Relaxed structures: BaSb2B2O7

In BaSb2B2O7, a fraction x of the Sb atoms was replaced by Bi. Every composition used one cell of 12 atoms with 2 of these sites, and the atoms and the lattice relaxed.

BaSb2B2O7 (R32), relaxed in HSE06 (VASP):
{"group": "R32", "cell": {"a": 5.084, "c": 22.259}, "sites": [["B", "6c", 0, 0, 0.4343], ["Ba", "3a", 0, 0, 0], ["O", "3b", 0, 0, 0.5], ["O", "18f", 0.0294, 0.577, 0.0759], ["Sb", "6c", 0, 0, 0.2089]]}

BaSb2B2O7 (R32), relaxed in PBEsol+D3(BJ) (SIESTA):
{"group": "R32", "cell": {"a": 5.057, "c": 21.77}, "sites": [["B", "6c", 0, 0, 0.4325], ["Ba", "3a", 0, 0, 0], ["O", "3b", 0, 0, 0.5], ["O", "18f", 0.0294, 0.5827, 0.0735], ["Sb", "6c", 0, 0, 0.2067]]}

BaBiSbB2O7 (R3), relaxed in PBEsol (VASP):
{"group": "R3", "cell": {"a": 5.091, "c": 22.464}, "sites": [["B", "3a", 0, 0, 0.4324], ["B", "3a", 0, 0, 0.565], ["Ba", "3a", 0, 0, 0.0012], ["Bi", "3a", 0, 0, 0.7953], ["O", "3a", 0, 0, 0.4997], ["O", "9b", 0.0391, 0.6118, 0.0757], ["O", "9b", 0.1058, 0.7404, 0.2567], ["Sb", "3a", 0, 0, 0.2092]]}

BaBiSbB2O7 (R3), relaxed in r2SCAN (VASP):
{"group": "R3", "cell": {"a": 5.123, "c": 22.458}, "sites": [["B", "3a", 0, 0, 0.4322], ["B", "3a", 0, 0, 0.5648], ["Ba", "3a", 0, 0, 0.0013], ["Bi", "3a", 0, 0, 0.795], ["O", "3a", 0, 0, 0.4997], ["O", "9b", 0.0381, 0.6027, 0.0755], ["O", "9b", 0.1155, 0.7513, 0.2568], ["Sb", "3a", 0, 0, 0.21]]}

BaBiSbB2O7 (R3), relaxed in PBEsol+D3(BJ) (SIESTA):
{"group": "R3", "cell": {"a": 5.076, "c": 22.202}, "sites": [["B", "3a", 0, 0, 0.4315], ["B", "3a", 0, 0, 0.5658], ["Ba", "3a", 0, 0, 0.0005], ["Bi", "3a", 0, 0, 0.797], ["O", "3a", 0, 0, 0.4997], ["O", "9b", 0.0406, 0.6171, 0.0747], ["O", "9b", 0.1033, 0.7369, 0.2578], ["Sb", "3a", 0, 0, 0.2078]]}

BaBi2B2O7 (R32), unstable to distortion according to a learned potential, relaxed in HSE06 (VASP):
{"group": "R32", "cell": {"a": 5.141, "c": 22.772}, "sites": [["B", "6c", 0, 0, 0.4341], ["Ba", "3a", 0, 0, 0], ["Bi", "6c", 0, 0, 0.2069], ["O", "3b", 0, 0, 0.5], ["O", "18f", 0.0419, 0.6137, 0.0775]]}

BaBi2B2O7 (R32), unstable to distortion according to a learned potential, relaxed in PBEsol+D3(BJ) (SIESTA):
{"group": "R32", "cell": {"a": 5.104, "c": 22.507}, "sites": [["B", "6c", 0, 0, 0.4333], ["Ba", "3a", 0, 0, 0], ["Bi", "6c", 0, 0, 0.2042], ["O", "3b", 0, 0, 0.5], ["O", "18f", 0.0374, 0.7494, 0.41]]}
